Relaxed structures: Fm-3m Ir(110) on F-43m LiZnN(110)

3 cells of Ir(110) on 2 of LiZnN(110), with [1-1-2] along [001]; the film is strained by +3.5% and +3.5% in the plane and −1.4% along its normal. The learned potential PET-MAD placed the film on the substrate, for up to three pairs of terminations. DFT then relaxed up to 6 Å on each side of the interface, with the rest of the substrate held and the rest of the film rigid, and the same atoms of each slab alone.

The interface (Ir27Li26N26Zn26), relaxed in r2SCAN+rVV10:
105
Lattice="0 4.8597 0 -6.8727 0 0 0 0 48" pbc="T T F"
Li -3.439 0.002 7.37
Li -0.003 0.002 7.37
N -5.152 3.62 7.728
N -1.715 3.62 7.728
Zn -3.436 2.649 7.886
Zn 0 2.649 7.886
Zn -5.156 4.84 9.326
Zn -1.719 4.84 9.326
N -3.436 1.208 9.351
N 0 1.208 9.351
Li -5.154 2.38 9.465
Li -1.718 2.38 9.465
Li -3.437 0.005 11.084
Li -0.001 0.005 11.084
Zn -6.872 2.446 11.123
Zn -3.436 2.446 11.123
N -5.154 3.646 11.114
N -1.717 3.646 11.114
Zn -5.154 0 12.81
Zn -1.718 0 12.81
N -3.436 1.215 12.81
N 0 1.215 12.81
Li -5.154 2.43 12.81
Li -1.718 2.43 12.81
Li -3.436 0 14.528
Li 0 0 14.528
Zn -3.436 2.43 14.528
Zn 0 2.43 14.528
N -5.154 3.645 14.528
N -1.718 3.645 14.528
Zn -5.154 0 16.246
Zn -1.718 0 16.246
N -3.436 1.215 16.246
N 0 1.215 16.246
Li -5.154 2.43 16.246
Li -1.718 2.43 16.246
Li -3.436 0 17.965
Li 0 0 17.965
Zn -3.436 2.43 17.965
Zn 0 2.43 17.965
N -5.154 3.645 17.965
N -1.718 3.645 17.965
Zn -5.154 0 19.683
Zn -1.718 0 19.683
N -3.436 1.215 19.683
N 0 1.215 19.683
Li -5.154 2.43 19.683
Li -1.718 2.43 19.683
Li -3.436 0 21.401
Li 0 0 21.401
Zn -3.436 2.43 21.401
Zn 0 2.43 21.401
N -5.154 3.645 21.401
N -1.718 3.645 21.401
Zn -5.154 0 23.119
Zn -1.718 0 23.119
N -3.436 1.215 23.119
N 0 1.215 23.119
Li -5.154 2.43 23.119
Li -1.718 2.43 23.119
Li -3.405 0.002 24.792
Zn -6.843 2.392 24.808
N -5.156 3.645 24.845
N -1.716 3.632 24.82
Li -0.008 4.813 24.83
Zn -3.465 2.446 24.886
Zn -5.097 0.072 26.475
Zn -1.712 0.059 26.516
N -3.417 1.21 26.528
N -0.008 1.161 26.524
Li -1.544 2.504 26.52
Li -5.457 2.447 26.781
Zn -3.392 2.502 28.085
Li -6.716 4.622 28.114
N -5.03 3.655 28.246
N -1.683 3.74 28.195
Li -3.381 4.831 28.403
Zn -0.815 2.056 28.83
Ir -5.518 3.069 30.047
Ir -1.177 4.709 30.117
Ir -3.279 1.444 30.335
Ir -5.62 0.669 31.349
Ir -0.959 2.278 31.411
Ir -3.354 3.899 31.431
Ir -5.606 3.078 32.714
Ir -1.047 4.675 32.727
Ir -3.323 1.49 32.857
Ir -5.638 0.645 34.09
Ir -1.011 2.278 34.107
Ir -3.328 3.901 34.127
Ir -3.322 1.468 35.427
Ir -5.613 3.087 35.427
Ir -1.032 4.707 35.427
Ir -5.614 0.657 36.74
Ir -1.032 2.277 36.74
Ir -3.323 3.897 36.74
Ir -3.321 1.471 38.088
Ir -5.612 3.091 38.088
Ir -1.03 4.711 38.088
Ir -5.611 0.657 39.505
Ir -1.029 2.277 39.505
Ir -3.32 3.897 39.505
Ir -3.318 1.465 40.626
Ir -5.609 3.085 40.626
Ir -1.028 4.705 40.626

The strained slab of Fm-3m Ir(110) alone (Ir27), relaxed in r2SCAN+rVV10:
27
Lattice="0 4.8597 0 -6.8727 0 0 0 0 24" pbc="T T F"
Ir -3.294 1.447 6.857
Ir -5.586 3.067 6.857
Ir -1.005 4.688 6.857
Ir -5.587 0.638 7.941
Ir -1.004 2.258 7.941
Ir -3.296 3.878 7.941
Ir -3.296 1.449 9.377
Ir -5.586 3.069 9.377
Ir -1.004 4.689 9.377
Ir -5.586 0.639 10.699
Ir -1.004 2.259 10.699
Ir -3.295 3.878 10.699
Ir -3.295 1.448 12.004
Ir -5.586 3.068 12.004
Ir -1.004 4.688 12.004
Ir -5.587 0.638 13.317
Ir -1.005 2.258 13.317
Ir -3.296 3.878 13.317
Ir -3.294 1.452 14.665
Ir -5.585 3.071 14.665
Ir -1.003 4.691 14.665
Ir -5.583 0.638 16.082
Ir -1.002 2.258 16.082
Ir -3.293 3.878 16.082
Ir -3.291 1.446 17.202
Ir -5.582 3.066 17.202
Ir -1 4.686 17.202
